Relaxed structures: P63/mmc Ru2B3(10-10) on Fm-3m LaSe(100)

3 cells of Ru2B3(10-10) on 6 of LaSe(100), with [1-210] along [011]; the film is strained by +1.1% and −1.4% in the plane and +0.1% along its normal. The learned potential PET-MAD placed the film on the substrate, for up to three pairs of terminations. DFT then relaxed up to 6 Å on each side of the interface, with the rest of the substrate held and the rest of the film rigid, and the same atoms of each slab alone.

The interface (90 B, 24 La, 60 Ru and 24 Se atoms), relaxed in r2SCAN+rVV10:
198
Lattice="8.6033 0 0 0 12.9049 0 0 0 35.84" pbc="T T F"
Se 4.301 0.008 6.604
Se 8.602 0.008 6.604
Se 4.301 4.31 6.604
Se 8.602 4.31 6.604
Se 4.301 8.611 6.604
Se 8.602 8.611 6.604
La 2.149 2.159 6.897
La 6.45 2.159 6.897
La 2.149 6.461 6.897
La 6.45 6.461 6.897
La 2.149 10.762 6.897
La 6.45 10.762 6.897
La -0.001 0.003 9.754
La 4.301 0.003 9.754
Se 2.15 2.154 9.798
Se 6.451 2.154 9.798
La -0.001 4.304 9.754
La 4.301 4.304 9.754
Se 2.15 6.455 9.798
Se 6.451 6.455 9.798
La -0.001 8.606 9.754
La 4.301 8.606 9.754
Se 2.15 10.757 9.798
Se 6.451 10.757 9.798
La 2.161 10.753 12.732
La 6.441 10.753 12.732
La 2.148 2.156 12.763
La 6.454 2.156 12.764
La 2.148 6.445 12.763
La 6.453 6.445 12.764
Se 4.301 0.012 12.9
Se 4.301 4.3 12.861
Se 8.602 4.3 12.893
Se -0.001 8.602 12.93
Se 4.301 8.589 12.9
Se -0.001 12.903 12.93
Se 2.295 10.749 15.667
Se 6.305 10.75 15.667
Se 2.155 2.151 15.805
Se 6.445 2.152 15.806
Se 2.156 6.444 15.805
Se 6.444 6.443 15.806
La 4.3 4.297 15.979
La 8.602 4.298 16.146
La 4.3 0.074 16.2
La 4.3 8.521 16.201
La 8.602 8.794 16.232
La 8.602 12.705 16.232
B 8.6 10.747 18.26
Ru 2.85 2.777 18.364
Ru 5.745 2.777 18.364
Ru 2.85 5.812 18.364
Ru 5.745 5.812 18.365
B 2.816 0.617 18.596
B 5.779 0.618 18.597
Ru 8.599 2.837 18.634
Ru 8.599 5.752 18.634
B 2.816 7.971 18.598
B 5.779 7.97 18.599
B 2.837 10.747 18.577
B 5.758 10.746 18.577
B 8.599 0.73 18.672
B 8.599 7.859 18.671
B 4.298 4.294 19.036
B 4.298 1.435 19.187
B 1.496 4.294 19.21
B 7.099 4.294 19.211
B 4.297 7.154 19.189
B 1.44 1.444 19.309
B 7.156 1.444 19.309
B 1.439 7.145 19.31
B 7.156 7.145 19.31
Ru 1.406 9.342 19.313
Ru 7.189 9.342 19.313
Ru 4.297 9.353 19.303
Ru 4.298 12.14 19.302
Ru 1.406 12.151 19.313
Ru 7.19 12.151 19.312
B 4.298 0.684 20.936
Ru 4.298 2.871 20.898
Ru 4.297 5.717 20.898
B 4.297 7.905 20.938
B 1.43 0.688 20.985
B 7.165 0.688 20.985
Ru 1.456 2.883 20.989
Ru 7.139 2.884 20.989
Ru 1.456 5.705 20.989
Ru 7.139 5.705 20.99
B 1.429 7.901 20.986
B 7.165 7.901 20.986
B 1.43 10.746 21.006
B 4.297 10.746 21.019
B 7.165 10.746 21.006
B 2.88 1.47 21.802
B 5.715 1.47 21.802
B 8.599 1.467 21.811
B 2.899 4.294 21.783
B 5.696 4.294 21.783
B 8.599 4.294 21.797
B 2.879 7.118 21.803
B 5.715 7.118 21.803
B 8.599 7.122 21.813
Ru 2.866 9.324 21.821
Ru 5.728 9.324 21.821
Ru 8.599 9.329 21.829
Ru 2.866 12.169 21.819
Ru 5.729 12.169 21.819
Ru 8.599 12.164 21.828
B 2.864 0.68 23.477
B 5.732 0.68 23.477
B 8.599 0.68 23.477
Ru 2.865 2.87 23.483
Ru 5.733 2.87 23.483
Ru 8.6 2.87 23.483
Ru 2.862 5.718 23.483
Ru 5.73 5.718 23.483
Ru 8.598 5.718 23.483
B 2.863 7.908 23.481
B 5.731 7.908 23.481
B 8.599 7.908 23.481
B 2.864 10.747 23.481
B 5.731 10.747 23.481
B 8.599 10.747 23.481
B 1.43 1.455 24.325
B 4.298 1.455 24.325
B 7.166 1.455 24.325
B 1.43 4.294 24.324
B 4.298 4.294 24.324
B 7.165 4.294 24.324
B 1.429 7.133 24.328
B 4.297 7.133 24.328
B 7.165 7.133 24.328
Ru 1.429 9.323 24.325
Ru 4.297 9.323 24.325
Ru 7.165 9.323 24.325
Ru 1.43 12.171 24.32
Ru 4.298 12.171 24.32
Ru 7.165 12.171 24.32
B 1.429 0.685 25.999
B 4.297 0.685 25.999
B 7.165 0.685 25.999
Ru 1.431 2.876 25.979
Ru 4.298 2.876 25.979
Ru 7.166 2.876 25.979
Ru 1.429 5.708 25.979
Ru 4.297 5.708 25.979
Ru 7.165 5.708 25.979
B 1.43 7.903 26.002
B 4.298 7.903 26.002
B 7.166 7.903 26.002
B 1.43 10.747 25.997
B 4.297 10.747 25.997
B 7.165 10.747 25.997
B 2.864 4.292 26.816
B 5.732 4.292 26.816
B 8.6 4.292 26.816
Ru 2.863 9.318 26.824
Ru 5.731 9.318 26.824
Ru 8.599 9.318 26.824
Ru 2.863 12.174 26.822
Ru 5.731 12.174 26.822
Ru 8.598 12.174 26.822
B 2.863 1.47 26.85
B 5.731 1.47 26.85
B 8.599 1.47 26.85
B 2.864 7.119 26.851
B 5.732 7.119 26.851
B 8.6 7.119 26.851
Ru 2.866 2.887 28.524
Ru 5.733 2.887 28.524
Ru 8.601 2.887 28.524
Ru 2.864 5.698 28.522
Ru 5.732 5.698 28.522
Ru 8.6 5.698 28.522
B 2.864 0.717 28.581
B 5.732 0.717 28.581
B 8.6 0.717 28.581
B 2.866 7.869 28.584
B 5.734 7.869 28.584
B 8.601 7.869 28.584
B 2.865 10.744 28.667
B 5.733 10.744 28.667
B 8.601 10.744 28.667
B 1.43 1.447 29.242
B 4.297 1.447 29.242
B 7.165 1.447 29.242
B 1.433 4.293 29.213
B 4.301 4.293 29.213
B 7.169 4.293 29.213
B 1.431 7.138 29.241
B 4.299 7.138 29.241
B 7.167 7.138 29.241
Ru 1.43 9.283 29.203
Ru 4.298 9.283 29.203
Ru 7.165 9.283 29.203
Ru 1.429 12.207 29.198
Ru 4.297 12.207 29.198
Ru 7.165 12.207 29.198

The strained slab of P63/mmc Ru2B3(10-10) alone (90 B and 60 Ru atoms), relaxed in r2SCAN+rVV10:
150
Lattice="8.6033 0 0 0 12.9049 0 0 0 24" pbc="T T F"
B 2.862 0.679 6.636
B 5.73 0.679 6.636
B 8.597 0.679 6.636
B 2.862 7.898 6.637
B 5.729 7.898 6.637
B 8.597 7.898 6.637
Ru 2.862 2.824 6.685
Ru 5.73 2.824 6.685
Ru 8.597 2.824 6.685
Ru 2.862 5.754 6.687
Ru 5.729 5.754 6.687
Ru 8.597 5.754 6.687
B 2.862 10.741 6.698
B 5.73 10.741 6.698
B 8.597 10.741 6.698
B 1.428 1.408 7.311
B 4.296 1.408 7.311
B 7.163 1.408 7.311
B 1.428 4.289 7.291
B 4.296 4.289 7.291
B 7.163 4.289 7.291
B 1.428 7.17 7.313
B 4.295 7.17 7.313
B 7.163 7.17 7.313
Ru 1.428 9.342 7.395
Ru 4.296 9.342 7.395
Ru 7.163 9.342 7.395
Ru 1.428 12.14 7.394
Ru 4.296 12.14 7.394
Ru 7.163 12.14 7.394
B 1.428 0.674 9.052
B 4.296 0.674 9.052
B 7.164 0.674 9.052
Ru 1.428 2.86 9.082
Ru 4.296 2.86 9.082
Ru 7.164 2.86 9.082
Ru 1.428 5.719 9.082
Ru 4.295 5.719 9.082
Ru 7.163 5.719 9.082
B 1.428 7.905 9.053
B 4.295 7.905 9.053
B 7.163 7.905 9.053
B 1.428 10.741 9.097
B 4.296 10.741 9.097
B 7.163 10.741 9.097
B 2.862 1.45 9.904
B 5.73 1.45 9.904
B 8.598 1.45 9.904
B 2.862 4.289 9.896
B 5.729 4.289 9.896
B 8.597 4.289 9.896
B 2.861 7.129 9.906
B 5.729 7.129 9.906
B 8.597 7.129 9.906
Ru 2.861 9.32 9.917
Ru 5.729 9.32 9.917
Ru 8.597 9.32 9.917
Ru 2.862 12.163 9.915
Ru 5.73 12.163 9.915
Ru 8.597 12.163 9.915
B 2.862 0.675 11.575
B 5.73 0.675 11.575
B 8.598 0.675 11.575
Ru 2.863 2.865 11.58
Ru 5.731 2.865 11.58
Ru 8.598 2.865 11.58
Ru 2.86 5.713 11.581
Ru 5.728 5.713 11.581
Ru 8.596 5.713 11.581
B 2.861 7.903 11.578
B 5.729 7.903 11.578
B 8.597 7.903 11.578
B 2.862 10.742 11.579
B 5.729 10.742 11.579
B 8.597 10.742 11.579
B 1.428 1.45 12.422
B 4.296 1.45 12.422
B 7.164 1.45 12.422
B 1.428 4.289 12.422
B 4.296 4.289 12.422
B 7.163 4.289 12.422
B 1.427 7.128 12.426
B 4.295 7.128 12.426
B 7.163 7.128 12.426
Ru 1.428 9.318 12.422
Ru 4.295 9.318 12.422
Ru 7.163 9.318 12.422
Ru 1.428 12.166 12.418
Ru 4.296 12.166 12.418
Ru 7.163 12.166 12.418
B 1.428 0.681 14.096
B 4.295 0.681 14.096
B 7.163 0.681 14.096
Ru 1.429 2.871 14.076
Ru 4.297 2.871 14.076
Ru 7.164 2.871 14.076
Ru 1.427 5.703 14.076
Ru 4.295 5.703 14.076
Ru 7.163 5.703 14.076
B 1.428 7.898 14.099
B 4.296 7.898 14.099
B 7.164 7.898 14.099
B 1.428 10.742 14.094
B 4.295 10.742 14.094
B 7.163 10.742 14.094
B 2.861 1.465 14.947
B 5.729 1.465 14.947
B 8.597 1.465 14.947
B 2.863 4.287 14.914
B 5.73 4.287 14.914
B 8.598 4.287 14.914
B 2.862 7.114 14.948
B 5.73 7.114 14.948
B 8.598 7.114 14.948
Ru 2.861 9.313 14.921
Ru 5.729 9.313 14.921
Ru 8.597 9.313 14.921
Ru 2.861 12.169 14.919
Ru 5.729 12.169 14.919
Ru 8.596 12.169 14.919
Ru 2.864 2.882 16.621
Ru 5.732 2.882 16.621
Ru 8.599 2.882 16.621
Ru 2.862 5.693 16.619
Ru 5.73 5.693 16.619
Ru 8.598 5.693 16.619
B 2.862 0.712 16.678
B 5.73 0.712 16.678
B 8.598 0.712 16.678
B 2.864 7.864 16.681
B 5.732 7.864 16.681
B 8.599 7.864 16.681
B 2.864 10.739 16.764
B 5.731 10.739 16.764
B 8.599 10.739 16.764
B 1.428 1.442 17.34
B 4.295 1.442 17.34
B 7.163 1.442 17.34
B 1.431 4.288 17.31
B 4.299 4.288 17.31
B 7.167 4.288 17.31
B 1.429 7.133 17.338
B 4.297 7.133 17.338
B 7.165 7.133 17.338
Ru 1.428 9.278 17.3
Ru 4.296 9.278 17.3
Ru 7.163 9.278 17.3
Ru 1.428 12.202 17.296
Ru 4.295 12.202 17.296
Ru 7.163 12.202 17.296
